Relaxed structures: Ag2MnF6

The amount of O in Ag2MnF6 was varied, by putting it in place of one F atom (site 2 of 2) in cells of 27, 18 and 9 atoms. In each cell the atoms and the lattice relaxed.

O substituting for F (site 2 of 2) in Ag2MnF6 (C2/m), 5.56% O, spin-polarized, relaxed in PBEsol:
27
Lattice="-5.2301 0.342 -4.7048 -2.8579 -4.7671 4.99 -3.0537 4.4337 4.5458" pbc="T T T"
F -6.101 1.484 -3.356
F -3.852 0.198 -3.306
Mn -5.397 0.145 -2.358
F -6.936 0.08 -1.387
F -4.705 -1.197 -1.34
F -4.7 1.403 -1.235
F -7.289 -3.083 -0.853
F -3.995 0.049 1.33
F -6.291 1.377 1.286
F -6.254 -1.209 1.381
Mn -5.474 0.176 2.451
F -7.028 0.107 3.428
O -4.792 1.388 3.441
F -4.786 -1.189 3.47
Ag -2.956 1.194 4.549
Ag -5.909 2.9 4.496
Ag -8.439 -1.478 4.825
Ag -5.504 -3.188 4.857
Ag -8.341 1.417 4.894
Ag -3.044 -1.646 4.998
F -3.911 2.989 5.743
F -6.462 -1.433 6.037
F -6.474 1.15 6.235
F -4.234 -0.136 6.285
Mn -5.786 -0.21 7.22
F -5.087 -1.572 8.209
F -7.348 -0.275 8.157

O substituting for F (site 2 of 2) in Ag2MnF6 (C2/m), 8.33% O, spin-polarized, relaxed in PBEsol:
18
Lattice="-5.4592 0.1291 0.0848 2.5751 -4.9527 5.0101 2.3586 4.2136 4.4073" pbc="T T T"
F -0.951 1.151 1.351
F -4.1 0.08 1.488
Mn -0.166 -0.151 2.377
F 0.595 -1.461 3.389
F -1.692 -0.25 3.355
F 0.519 1.117 3.486
O -2.003 -3.388 3.837
Ag -0.514 2.845 4.591
Ag -2.886 1.142 4.715
Ag 2.374 -1.969 4.783
Ag -0.152 -3.472 4.883
F 1.532 2.787 5.661
F -1.065 -1.677 6.008
F 1.22 -0.464 6.138
F -1.007 0.915 6.082
Mn -0.296 -0.352 7.196
F 3.557 -0.567 8.01
F 0.306 -1.776 8.169

O substituting for F (site 2 of 2) in Ag2MnF6 (C2/m), 16.7% O, spin-polarized, relaxed in PBEsol:
9
Lattice="-0.3305 -0.4142 4.7431 2.7318 -4.6286 0.3224 2.6517 4.5811 -0.4901" pbc="T T T"
F 1.805 3.155 0.764
F 4.511 1.116 1.165
F 1.405 -0.149 1.376
Mn -0.104 -0.099 2.439
F 3.696 -0.296 3.173
F 0.534 -1.529 3.384
O 0.554 1.078 3.478
Ag 2.391 0.912 4.524
Ag 2.193 -2.028 4.792
